Relaxed structures from a DFT study of these cases:
- bulk polar (Pca21) Hf0.5Zr0.5O2; ordered alloy, at -2% biaxial strain in its (001) plane
- bulk bcc Mo; stress-free
- a shorted capacitor of polar (Pca21) Hf0.5Zr0.5O2 (001) between Mo(110) electrodes; 8 cation planes thick, ordered alloy, at -2% biaxial strain, bcc Mo strained to fit the film, abrupt single-domain model

They can include metastable forms, forms that only their symmetry keeps from distorting, and reference structures, such as a clean host or a free molecule. Many lattices were held, and may come from another functional. Learned potentials proposed many of the starting structures, and made any amorphous part.

The film's bulk crystal (Hf0.5Zr0.5O2), relaxed in r2SCAN+rVV10 with the lattice of its (001) plane held:
{"group": "P2_1", "cell": {"a": 4.934, "b": 5.127, "c": 5.14, "beta": 90.02}, "sites": [["Hf", "2a", 0.2294, 0.5012, 0.0331], ["O", "2a", 0.0445, 0.251, 0.7413], ["O", "2a", 0.0455, 0.7508, 0.7626], ["O", "2a", 0.4206, 0.3713, 0.3718], ["O", "2a", 0.4263, 0.8657, 0.1275], ["Zr", "2a", 0.2318, 0, 0.4672]]}

A periodic stack of film and electrode (24 Hf, 55 Mo, 96 O and 24 Zr atoms), relaxed in r2SCAN+rVV10 with its third lattice vector free:
199
Lattice="5.1404 0 0 0.0045 14.8031 0 -0.52 -6.1683 32.1804" pbc="T T T"
O 0.681 1.554 0.642
O 3.273 10.807 0.646
O 3.277 0.956 0.688
O 3.327 5.929 0.743
O 0.773 6.456 0.809
O 0.706 11.416 0.758
O 3.882 3.497 1.108
O 1.302 3.945 1.16
O 3.913 8.448 1.182
O 1.319 8.901 1.201
O 3.878 13.358 1.183
O 1.281 13.849 1.175
Zr 2.691 -0.044 2.505
Hf 0.106 2.587 2.473
Zr 2.675 4.926 2.501
Hf 0.137 7.544 2.526
Zr 2.7 9.853 2.505
Hf 0.132 12.474 2.512
O 4.424 0.925 3.217
O 1.843 1.658 3.16
O 4.421 5.87 3.236
O 4.438 10.799 3.229
O 1.869 11.538 3.21
O 1.848 6.582 3.262
O 3.74 3.538 3.726
O 1.142 3.954 3.744
O 3.756 8.475 3.773
O 1.174 8.91 3.782
O 3.763 13.403 3.771
O 1.173 13.843 3.771
Hf 4.924 -0.053 5.071
Zr 2.353 2.604 5.052
Hf 4.928 4.89 5.06
Zr 2.362 7.548 5.099
Hf 4.928 9.819 5.079
Zr 2.363 12.474 5.087
O 3.18 0.891 5.721
O 0.612 1.647 5.748
O 3.195 5.831 5.746
O 3.19 10.762 5.749
O 0.616 6.578 5.784
O 0.613 11.519 5.765
O 1.285 -0.962 6.345
O 3.88 3.523 6.322
O 1.294 3.969 6.327
O 3.882 13.397 6.349
O 3.884 8.463 6.361
O 1.288 8.911 6.361
Zr 2.694 -0.037 7.636
Hf 0.127 2.622 7.618
Zr 2.697 4.9 7.631
Hf 0.134 7.555 7.649
Hf 0.13 12.485 7.638
Zr 2.704 9.829 7.655
O 4.446 0.918 8.305
O 1.87 1.684 8.278
O 4.447 5.851 8.32
O 1.877 6.616 8.302
O 4.451 10.783 8.329
O 1.878 11.553 8.287
O 3.766 -1.402 8.911
O 1.178 -0.955 8.911
O 3.77 3.532 8.899
O 1.176 3.98 8.901
O 3.775 8.462 8.93
O 1.185 8.916 8.935
Hf 4.923 -0.051 10.187
Zr 2.358 2.613 10.188
Hf 4.928 4.892 10.19
Zr 2.359 7.55 10.223
Hf 4.925 9.813 10.216
Zr 2.36 12.473 10.203
O 3.175 0.886 10.837
O 3.177 5.819 10.841
O 3.173 10.745 10.85
O 0.601 1.662 10.855
O 0.603 6.6 10.88
O 0.598 11.534 10.857
O 3.871 -1.409 11.474
O 1.276 -0.957 11.473
O 3.871 3.529 11.471
O 1.287 3.979 11.465
O 3.872 8.454 11.504
O 1.281 8.917 11.513
Hf 0.124 -2.326 12.749
Hf 0.127 2.618 12.73
Zr 2.696 -0.05 12.752
Zr 2.698 4.906 12.76
Hf 0.141 7.556 12.779
Zr 2.71 9.834 12.791
O 4.45 0.906 13.408
O 1.874 1.685 13.37
O 4.484 5.812 13.391
O 1.908 6.648 13.388
O 4.491 10.738 13.394
O 1.906 11.589 13.351
O 3.77 -1.423 14.037
O 1.172 -0.946 14.043
O 3.783 3.51 14.049
O 1.191 3.97 14.023
O 3.801 8.441 14.075
O 1.207 8.926 14.111
Zr 2.322 -2.29 15.309
Hf 4.891 -0.049 15.306
Zr 2.356 2.556 15.287
Hf -0.212 4.852 15.285
Hf -0.222 9.817 15.343
Zr 2.365 7.566 15.353
O 3.177 5.795 15.85
O 3.114 10.729 15.801
O 3.102 0.811 15.877
O 0.584 6.616 15.895
O 0.566 11.571 15.855
O 0.554 1.661 15.967
O 3.845 -1.442 16.628
O 1.185 -0.907 16.649
O 1.285 3.885 16.574
O 3.829 8.53 16.647
O 3.823 3.552 16.671
O 1.242 8.854 16.787
Hf 0.122 -2.338 17.83
Hf 0.107 2.634 17.841
Zr 2.623 4.911 17.832
Hf 0.008 7.433 17.818
Zr 2.667 9.984 17.837
Zr 2.704 -0.224 17.93
O 2.085 -2.885 18.14
O 4.644 10.593 18.181
O 0.677 5.585 18.268
O 3.23 6.773 18.303
O 4.034 1.172 18.36
O 1.442 1.296 18.748
Mo 2.062 -2.701 20.279
Mo 0.685 5.286 20.304
Mo 4.799 10.644 20.297
Mo 3.094 6.721 20.359
Mo 4.328 -1.408 20.484
Mo 1.471 -0.046 20.477
Mo 3.962 1.293 20.456
Mo 1.292 2.651 20.45
Mo 3.577 3.98 20.499
Mo 0.231 8.041 20.636
Mo 2.528 9.358 20.613
Mo 3.474 -3.395 22.634
Mo 0.668 -2.088 22.631
Mo 2.979 -0.723 22.649
Mo -0.242 3.309 22.65
Mo 2.074 4.667 22.636
Mo 0.195 0.635 22.655
Mo 2.543 1.958 22.672
Mo 4.415 5.982 22.665
Mo 1.612 7.296 22.668
Mo 3.936 8.7 22.683
Mo 1.135 10.102 22.658
Mo 0.213 8.028 24.845
Mo 2.529 9.378 24.849
Mo -0.278 -4.081 24.861
Mo 2.076 -2.716 24.859
Mo 4.418 -1.382 24.88
Mo 1.606 -0.055 24.887
Mo 3.944 1.285 24.91
Mo 1.142 2.628 24.888
Mo 3.474 3.967 24.886
Mo 0.664 5.305 24.863
Mo 3.008 6.662 24.857
Mo 1.13 -4.756 27.049
Mo 3.49 -3.411 27.099
Mo 0.667 -2.069 27.089
Mo 2.982 -0.721 27.12
Mo -0.283 3.31 27.144
Mo 2.063 4.638 27.072
Mo 4.431 6.02 27.05
Mo 1.605 7.346 27.058
Mo 3.919 8.692 27.081
Mo 0.197 0.655 27.197
Mo 2.526 1.949 27.167
Mo 3.427 4.103 29.209
Mo 2.948 6.593 29.205
Mo 0.243 8.114 29.152
Mo -0.322 -4.204 29.299
Mo 2.008 -2.921 29.278
Mo 4.465 -1.298 29.323
Mo 2.575 -5.421 29.352
Mo 1.873 -0.165 29.358
Mo 1.157 2.797 29.362
Mo 0.567 5.395 29.356
Mo 4.07 1.215 29.485
O 0.255 -2.705 30.737
O 2.8 -1.689 30.716
O 2.854 2.796 30.765
O 0.146 6.972 30.881
O 2.707 7.83 30.886
O 0.144 2.038 31.022
Zr 1.805 -3.614 32.132
Zr 1.857 1.357 32.135
Hf 4.423 3.643 32.144
Zr 1.805 6.292 32.129
Hf 4.37 8.529 32.091
Hf 4.423 -1.25 32.174
